Relaxed surfaces of Sn3Se2Te (P21/c)

Miller indices refer to the conventional cell with roughly a = 9.7 Å, b = 11.8 Å, c = 6.3 Å, beta = 103.1°. A slab's termination, or an adsorbate's site, needn't be the most stable one. Unless it was free, the lattice is the bulk crystal's, which may come from another functional.

A (010) slab (8 Se, 12 Sn and 4 Te atoms), relaxed in r2SCAN+rVV10:
24
Lattice="6.3026 0 0 -2.1603 9.4077 0 0 0 23.4375" pbc="T T F"
Sn 4.427 2.748 7.208
Sn 1.701 5.837 7.327
Sn -1.046 8.806 7.327
Te 1.111 2.376 7.414
Se 4.442 5.504 7.565
Se 1.719 8.602 7.635
Se 1.301 5.496 9.998
Se -1.43 8.613 9.998
Te 4.265 2.385 10.073
Sn 1.295 2.741 10.311
Sn 4.858 5.834 10.264
Sn 2.11 8.835 10.317
Sn 2.032 0.573 13.12
Sn 2.847 6.667 13.127
Sn -0.716 3.574 13.173
Se 5.572 0.795 13.44
Se 2.841 3.912 13.439
Te -0.123 7.023 13.365
Se 2.424 0.806 15.803
Se -0.3 3.903 15.873
Te 3.031 7.032 16.023
Sn 5.189 0.602 16.11
Sn 2.441 3.571 16.111
Sn -0.284 6.659 16.23

A (101) slab (24 Se, 36 Sn and 12 Te atoms), relaxed in r2SCAN+rVV10:
72
Lattice="11.761 0 0 0 12.654 0 0 0 29.7183" pbc="T T F"
Sn 0.617 0.902 7.603
Sn 0.936 9.487 7.635
Sn 0.613 5.458 7.665
Te 9.987 9.451 8.701
Se 10.062 1.084 8.985
Te 1.885 3.157 8.991
Se 10.044 5.268 9.02
Se 1.719 11.601 9.212
Se 1.715 7.427 9.291
Sn 4.476 7.56 9.507
Sn 4.958 3.011 9.643
Sn 4.583 11.601 9.63
Sn 10.48 11.604 10.682
Sn 10.431 3.162 10.763
Sn 10.378 7.364 10.803
Te 7.559 11.549 11.142
Se 7.678 3.184 11.298
Se 7.683 7.357 11.29
Se 4.243 1.025 11.396
Te 4.311 5.297 11.371
Se 4.157 9.53 11.387
Sn 1.392 9.625 11.845
Sn 1.453 1.072 11.887
Sn 1.343 5.143 11.861
Sn 7.243 1.106 13.086
Sn 7.38 5.287 13.1
Sn 7.318 9.371 13.139
Te 10.149 0.995 13.567
Se 10.107 5.296 13.635
Se 1.8 3.14 13.693
Se 10.025 9.465 13.668
Se 1.826 11.645 13.684
Te 1.74 7.384 13.757
Sn 4.523 11.722 14.18
Sn 4.522 3.146 14.286
Sn 4.65 7.283 14.278
Sn 10.53 3.246 15.441
Sn 10.402 7.383 15.432
Sn 10.404 11.461 15.538
Se 4.144 1.064 16.05
Te 7.621 3.145 15.962
Se 7.681 7.389 16.026
Se 7.707 11.538 16.034
Se 4.226 5.233 16.083
Te 4.269 9.534 16.151
Sn 1.438 1.158 16.579
Sn 1.499 5.242 16.619
Sn 1.363 9.423 16.632
Sn 7.333 9.457 17.832
Sn 7.272 0.904 17.873
Sn 7.224 5.386 17.857
Se 10.038 0.999 18.331
Te 10.192 5.232 18.347
Se 10.124 9.504 18.323
Se 1.802 3.172 18.428
Se 1.797 7.345 18.42
Te 1.678 11.635 18.576
Sn 4.497 3.165 18.916
Sn 4.55 7.367 18.955
Sn 4.599 11.579 19.037
Sn 10.838 7.518 20.075
Sn 10.464 11.582 20.088
Sn 10.357 2.97 20.211
Se 7.595 3.102 20.427
Se 7.6 11.582 20.506
Se 4.163 5.261 20.698
Te 7.765 7.372 20.727
Se 4.182 9.445 20.733
Te 4.107 1.078 21.017
Sn 6.817 1.042 22.083
Sn 6.494 5.071 22.054
Sn 6.497 9.627 22.115
